Relaxed structures from a DFT study of the Σ33 (441)[1-10] symmetric tilt grain boundary in rock-salt MgO

They can include metastable forms and reference structures, such as a clean host or a free molecule. Learned potentials proposed many of the starting structures, and made any amorphous part.

One form of the boundary (83 Mg and 83 O atoms), relaxed in r2SCAN:
166
Lattice="2.9725 0 0 0 17.0758 0 -1.4863 2.3332 30.8881" pbc="T T T"
O 1.486 0 0
Mg 0 8.538 0
O 0 6.467 0.35
Mg 1.486 15.002 0.362
Mg 0 4.391 0.714
O 1.486 12.93 0.738
O 0 2.343 1.107
Mg 1.486 10.881 1.122
Mg 0 0.257 1.462
O 1.486 8.792 1.465
Mg 1.486 6.717 1.796
O 0 15.256 1.806
O 1.486 4.665 2.208
Mg 0 13.201 2.236
Mg 1.486 2.587 2.568
O 0 11.124 2.584
O 1.486 0.533 2.911
Mg 0 9.073 2.917
O 0 6.954 3.267
Mg 1.486 15.492 3.273
Mg 0 4.895 3.647
O 1.486 13.445 3.683
O 0 2.897 4.045
Mg 1.486 11.441 4.067
Mg 0 0.779 4.377
O 1.486 9.307 4.383
Mg 1.486 7.22 4.676
O 0 15.758 4.675
O 1.486 5.147 5.236
Mg 0 13.689 5.283
Mg 1.486 3.11 5.529
O 0 11.661 5.546
O 1.486 1.137 5.782
Mg 0 9.686 5.799
O 0 7.387 6.093
Mg 1.486 15.924 6.099
Mg 0 5.348 6.623
O 1.486 13.922 6.691
Mg 1.486 11.976 7.144
Mg 0 1.315 7.227
O 0 3.418 7.153
O 1.486 9.873 7.24
O 0 16.403 7.344
Mg 1.486 7.878 7.39
Mg 1.486 16.419 8.605
O 0 7.865 8.651
O 1.486 1.337 8.754
Mg 1.486 3.438 8.85
Mg 0 9.853 8.767
O 0 11.956 8.839
O 1.486 5.385 9.302
Mg 0 13.889 9.366
Mg 1.486 7.387 9.896
O 0 15.929 9.901
Mg 0 1.149 10.197
O 1.486 9.674 10.212
O 0 3.124 10.448
Mg 1.486 11.649 10.463
Mg 0 5.152 10.708
O 1.486 13.687 10.753
O 0 7.222 11.32
Mg 1.486 15.762 11.32
Mg 0 9.32 11.616
O 1.486 17.849 11.614
Mg 1.486 2.902 11.927
O 0 11.435 11.947
O 1.486 4.91 12.309
Mg 0 13.437 12.341
Mg 1.486 6.957 12.719
O 0 15.495 12.726
O 1.486 9.07 13.084
Mg 0 17.611 13.083
O 0 2.589 13.413
Mg 1.486 11.127 13.424
Mg 0 4.664 13.75
O 1.486 13.205 13.775
O 0 6.722 14.19
Mg 1.486 15.26 14.204
Mg 0 8.798 14.532
O 1.486 17.334 14.535
Mg 1.486 2.338 14.876
O 0 10.876 14.885
O 1.486 4.4 15.246
Mg 0 12.939 15.263
Mg 1.486 6.47 15.625
O 0 15.009 15.642
O 1.486 8.533 16.003
Mg 0 17.071 16.012
O 0 2.075 16.353
Mg 1.486 10.611 16.356
Mg 0 4.149 16.684
O 1.486 12.687 16.698
O 0 6.204 17.113
Mg 1.486 14.745 17.138
Mg 0 8.282 17.465
O 1.486 16.82 17.475
Mg 1.486 1.798 17.805
O 0 10.339 17.804
O 1.486 3.914 18.162
Mg 0 12.452 18.169
Mg 1.486 5.972 18.547
O 0 14.499 18.579
O 1.486 7.974 18.942
Mg 0 16.507 18.961
O 0 1.56 19.274
Mg 1.486 10.089 19.272
Mg 0 3.647 19.568
O 1.486 12.187 19.568
O 0 5.722 20.135
Mg 1.486 14.257 20.18
Mg 0 7.76 20.425
O 1.486 16.285 20.44
O 0 9.735 20.676
Mg 1.486 18.26 20.691
O 1.486 3.48 20.987
Mg 0 12.022 20.992
Mg 1.486 5.52 21.522
O 0 14.024 21.586
O 1.486 7.453 22.049
Mg 0 15.971 22.038
Mg 1.486 9.556 22.121
O 0 18.072 22.134
O 1.486 11.544 22.237
Mg 0 2.99 22.283
O 1.486 3.006 23.544
Mg 0 11.531 23.498
O 0 9.536 23.649
Mg 0 7.433 23.744
O 1.486 15.991 23.735
Mg 1.486 18.094 23.661
O 0 5.487 24.197
Mg 1.486 14.061 24.265
Mg 0 3.485 24.789
O 1.486 12.022 24.795
Mg 1.486 9.723 25.089
O 0 18.273 25.106
O 1.486 7.748 25.342
Mg 0 16.299 25.359
Mg 1.486 5.72 25.605
O 0 14.262 25.652
O 1.486 3.651 26.214
Mg 0 12.189 26.212
O 0 10.102 26.505
Mg 1.486 18.63 26.511
Mg 0 7.968 26.821
O 1.486 16.512 26.843
O 0 5.964 27.206
Mg 1.486 14.514 27.241
Mg 0 3.917 27.615
O 1.486 12.455 27.621
Mg 1.486 10.336 27.971
O 0 18.876 27.977
O 1.486 8.285 28.304
Mg 0 16.822 28.32
Mg 1.486 6.208 28.653
O 0 14.744 28.681
O 1.486 4.153 29.082
Mg 0 12.692 29.092
O 0 10.617 29.423
Mg 1.486 19.152 29.426
Mg 0 8.528 29.766
O 1.486 17.066 29.781
O 0 6.479 30.15
Mg 1.486 15.018 30.174
Mg 0 4.407 30.526
O 1.486 12.942 30.538

One form of the boundary (83 Mg and 83 O atoms), relaxed in r2SCAN:
166
Lattice="2.9725 0 0 0 17.0758 0 -1.4863 2.5016 30.8479" pbc="T T T"
Mg 2.229 3.249 0.143
O 0.743 11.746 0.214
O 2.229 1.166 0.509
Mg 0.743 9.691 0.556
O 0.743 7.649 0.913
Mg 2.229 16.165 0.946
Mg 0.743 5.588 1.262
O 2.229 14.077 1.325
O 0.743 3.514 1.586
Mg 2.229 12.009 1.667
Mg 0.743 1.416 1.96
O 2.229 9.953 2.05
Mg 2.229 7.904 2.4
O 0.743 16.411 2.407
O 2.229 5.866 2.717
Mg 0.743 14.351 2.781
Mg 2.229 3.773 3.041
O 0.743 12.243 3.146
O 2.229 1.669 3.378
Mg 0.743 10.185 3.506
O 0.743 8.185 3.892
Mg 2.229 16.689 3.902
Mg 0.743 6.143 4.196
O 2.229 14.583 4.254
O 0.743 4.057 4.455
Mg 2.229 12.515 4.579
Mg 0.743 1.886 4.808
O 2.229 10.434 5.066
Mg 2.229 8.397 5.447
O 0.743 16.947 5.363
O 2.229 6.416 5.667
Mg 0.743 14.966 5.706
Mg 2.229 4.364 5.868
O 0.743 12.651 6.031
O 2.229 2.169 6.146
Mg 0.743 10.623 6.434
O 0.743 8.725 6.997
O 2.229 15.138 7.134
Mg 2.229 17.169 7.114
Mg 0.743 6.641 7.245
O 0.743 4.584 7.259
Mg 0.743 2.569 7.418
Mg 2.229 13.162 7.376
O 0.743 13.184 8.643
O 2.229 2.646 8.667
Mg 2.229 4.614 8.736
O 2.229 6.67 8.74
O 0.743 17.231 8.709
Mg 0.743 15.173 8.786
Mg 2.229 8.774 9.002
O 2.229 10.705 9.444
Mg 0.743 2.363 9.907
Mg 2.229 12.709 9.932
O 0.743 4.455 10.168
O 2.229 15.032 10.236
Mg 0.743 6.483 10.334
O 0.743 8.462 10.525
Mg 2.229 17.02 10.546
Mg 0.743 10.501 10.838
O 2.229 1.984 11.208
O 0.743 12.585 11.378
Mg 2.229 4.186 11.574
Mg 0.743 14.674 11.68
O 2.229 6.234 11.819
O 0.743 16.776 12.038
Mg 2.229 8.269 12.092
O 2.229 10.271 12.43
Mg 0.743 1.743 12.605
Mg 2.229 12.316 12.807
O 0.743 3.867 12.971
O 2.229 14.424 13.16
Mg 0.743 5.975 13.298
Mg 2.229 16.48 13.522
O 0.743 8.002 13.592
Mg 0.743 10.039 13.917
O 2.229 1.502 14.004
O 0.743 12.086 14.291
Mg 2.229 3.614 14.42
Mg 0.743 14.143 14.619
O 2.229 5.686 14.752
O 0.743 16.236 14.986
Mg 2.229 7.759 15.085
Mg 0.743 1.251 15.424
O -0.743 9.789 15.424
Mg -0.743 11.818 15.763
O 0.743 3.341 15.862
O -0.743 13.892 16.096
Mg 0.743 5.435 16.229
Mg -0.743 15.964 16.428
O 0.743 7.491 16.557
O -0.743 18.075 16.844
Mg 0.743 9.538 16.931
Mg -0.743 3.098 17.325
O 0.743 11.575 17.255
Mg 0.743 13.603 17.55
O -0.743 5.153 17.688
O 0.743 15.71 17.877
Mg -0.743 7.261 18.041
Mg 0.743 17.835 18.243
O -0.743 9.307 18.418
O 0.743 2.802 18.81
Mg -0.743 11.308 18.756
O -0.743 13.344 19.029
Mg 0.743 4.903 19.168
Mg -0.743 15.392 19.274
O 0.743 6.993 19.47
O -0.743 17.594 19.64
Mg 0.743 9.077 20.01
Mg -0.743 2.558 20.302
O 0.743 11.115 20.323
Mg 0.743 13.094 20.514
O -0.743 4.546 20.612
O 0.743 15.122 20.68
Mg -0.743 6.869 20.916
Mg 0.743 17.214 20.941
O -0.743 8.873 21.404
Mg -0.743 10.804 21.846
O 0.743 2.347 22.139
Mg 0.743 4.404 22.062
O -0.743 12.907 22.108
Mg -0.743 14.964 22.112
O 0.743 6.394 22.205
O -0.743 16.931 22.181
Mg 0.743 17.008 23.43
Mg -0.743 6.416 23.472
Mg 0.743 12.937 23.603
O 0.743 14.993 23.589
Mg -0.743 2.409 23.734
O -0.743 4.439 23.713
O 0.743 10.853 23.85
Mg 0.743 8.954 24.414
O -0.743 17.408 24.702
O 0.743 6.926 24.817
Mg -0.743 15.214 24.98
Mg 0.743 4.611 25.141
O -0.743 13.161 25.181
Mg -0.743 11.18 25.401
O 0.743 2.63 25.485
O -0.743 9.143 25.782
Mg 0.743 17.691 26.04
Mg -0.743 7.062 26.269
O 0.743 15.52 26.393
O -0.743 4.994 26.594
Mg 0.743 13.435 26.652
Mg -0.743 2.888 26.946
O 0.743 11.392 26.956
Mg 0.743 9.393 27.342
O -0.743 17.908 27.47
O 0.743 7.334 27.702
Mg -0.743 15.804 27.806
Mg 0.743 5.226 28.066
O -0.743 13.712 28.131
O 0.743 3.166 28.44
Mg -0.743 11.673 28.448
O -0.743 9.625 28.798
Mg 0.743 18.162 28.887
Mg -0.743 7.569 29.181
O 0.743 16.064 29.262
O -0.743 5.501 29.523
Mg 0.743 13.989 29.586
Mg -0.743 3.412 29.902
O 0.743 11.928 29.935
Mg 0.743 9.886 30.291
O -0.743 18.411 30.339
O 0.743 7.831 30.634
Mg -0.743 16.329 30.705

One form of the boundary (82 Mg and 82 O atoms), relaxed in r2SCAN:
164
Lattice="2.9725 0 0 0 17.0758 0 0 -0.1374 30.8889" pbc="T T T"
Mg 1.486 0 0
O 0 8.538 0
Mg 0 6.433 0.339
O 1.486 15.008 0.387
O 0 4.391 0.713
Mg 1.486 12.977 0.757
Mg 0 2.305 1.095
O 1.486 10.879 1.114
Mg 1.486 8.803 1.426
O 0 0.253 1.463
O 1.486 6.724 1.791
Mg 0 15.281 1.887
Mg 1.486 4.621 2.189
O 0 13.2 2.242
O 1.486 2.59 2.557
Mg 0 11.17 2.558
Mg 1.486 0.487 2.948
O 0 9.046 2.88
Mg 0 6.948 3.191
O 1.486 15.511 3.347
O 0 4.955 3.645
Mg 1.486 13.517 3.737
Mg 0 2.837 4.05
O 1.486 11.376 4.049
Mg 1.486 9.32 4.269
O 0 0.755 4.362
O 1.486 7.241 4.701
Mg 0 15.759 4.961
Mg 1.486 5.166 5.144
O 0 13.707 5.239
O 1.486 3.213 5.459
Mg 0 11.743 5.481
O 0 9.433 5.737
Mg 1.486 0.923 5.814
Mg 0 7.425 5.975
O 1.486 15.973 6.348
O 0 5.584 6.63
Mg 1.486 14.038 6.847
Mg 0 3.426 6.945
O 1.486 11.874 6.951
O 0 1.421 7.065
Mg 1.486 9.888 7.073
Mg 1.486 1.44 8.345
O 0 9.776 8.354
O 1.486 3.451 8.502
Mg 0 11.837 8.491
Mg 0 5.891 8.63
O 0 13.981 8.573
O 1.486 7.198 9.21
Mg 0 15.92 9.164
O 0 0.866 9.64
Mg 1.486 9.268 9.625
O 1.486 11.657 9.93
Mg 0 3.263 9.971
Mg 1.486 13.651 10.203
O 0 5.14 10.497
O 1.486 15.69 10.534
Mg 0 7.12 10.81
Mg 1.486 0.724 11.078
O 0 9.182 11.089
O 1.486 2.767 11.422
Mg 0 11.306 11.354
O 0 13.428 11.696
Mg 1.486 4.872 11.816
Mg 0 15.445 12.114
O 1.486 6.93 12.246
O 0 0.421 12.508
Mg 1.486 8.979 12.553
O 1.486 11.068 12.836
Mg 0 2.535 12.888
Mg 1.486 13.13 13.184
O 0 4.571 13.315
O 1.486 15.204 13.562
Mg 0 6.645 13.672
Mg 1.486 0.19 13.982
O 0 8.738 14.002
Mg 0 10.811 14.313
O 1.486 2.243 14.367
O 0 12.888 14.654
Mg 1.486 4.319 14.75
O 1.486 6.384 15.125
Mg 0 14.937 15.055
O 0 -0.069 15.444
Mg 1.486 8.469 15.444
Mg 0 2.001 15.834
O 1.486 10.555 15.764
Mg 1.486 12.619 16.139
O 0 4.05 16.235
O 1.486 14.696 16.522
Mg 0 6.127 16.576
O 0 8.2 16.887
Mg 1.486 16.749 16.907
Mg 0 10.293 17.217
O 1.486 1.735 17.327
O 0 12.367 17.574
Mg 1.486 3.808 17.705
Mg 0 14.404 18.001
O 1.486 5.871 18.053
Mg 1.486 7.959 18.336
O 0 16.517 18.381
O 1.486 10.009 18.643
Mg 0 1.493 18.775
Mg 1.486 12.067 19.073
O 0 3.51 19.193
Mg 0 5.632 19.535
O 1.486 14.172 19.466
O 0 7.756 19.8
Mg 1.486 16.214 19.811
Mg 0 9.819 20.079
O 1.486 1.248 20.355
O 0 11.798 20.392
Mg 1.486 3.288 20.685
Mg 0 13.675 20.918
O 1.486 5.282 20.959
O 0 16.072 21.249
Mg 1.486 7.67 21.264
Mg 0 1.018 21.725
O 1.486 9.741 21.679
O 0 2.957 22.316
Mg 0 11.047 22.259
Mg 0 5.101 22.398
O 1.486 13.488 22.386
O 0 7.163 22.535
Mg 1.486 15.499 22.544
Mg 1.486 7.05 23.816
O 0 15.517 23.824
O 1.486 5.064 23.938
Mg 0 13.512 23.944
Mg 1.486 2.9 24.042
O 0 11.354 24.259
O 1.486 0.965 24.541
Mg 0 9.514 24.914
Mg 1.486 16.016 25.075
O 0 7.505 25.152
Mg 0 5.195 25.408
O 1.486 13.725 25.43
O 0 3.232 25.65
Mg 1.486 11.772 25.744
Mg 0 1.18 25.927
O 1.486 9.698 26.188
O 0 16.183 26.527
Mg 1.486 7.618 26.62
O 1.486 5.562 26.84
Mg 0 14.101 26.839
Mg 1.486 3.421 27.152
O 0 11.984 27.244
O 1.486 1.428 27.542
Mg 0 9.99 27.698
Mg 1.486 16.451 27.941
O 0 7.893 28.009
Mg 0 5.768 28.33
O 1.486 14.349 28.332
O 0 3.738 28.646
Mg 1.486 12.318 28.7
Mg 0 1.658 29.002
O 1.486 10.214 29.098
O 0 16.686 29.426
Mg 1.486 8.136 29.463
O 1.486 6.059 29.775
Mg 0 14.633 29.794
Mg 1.486 3.961 30.132
O 0 12.547 30.176
O 1.486 1.93 30.502
Mg 0 10.505 30.55
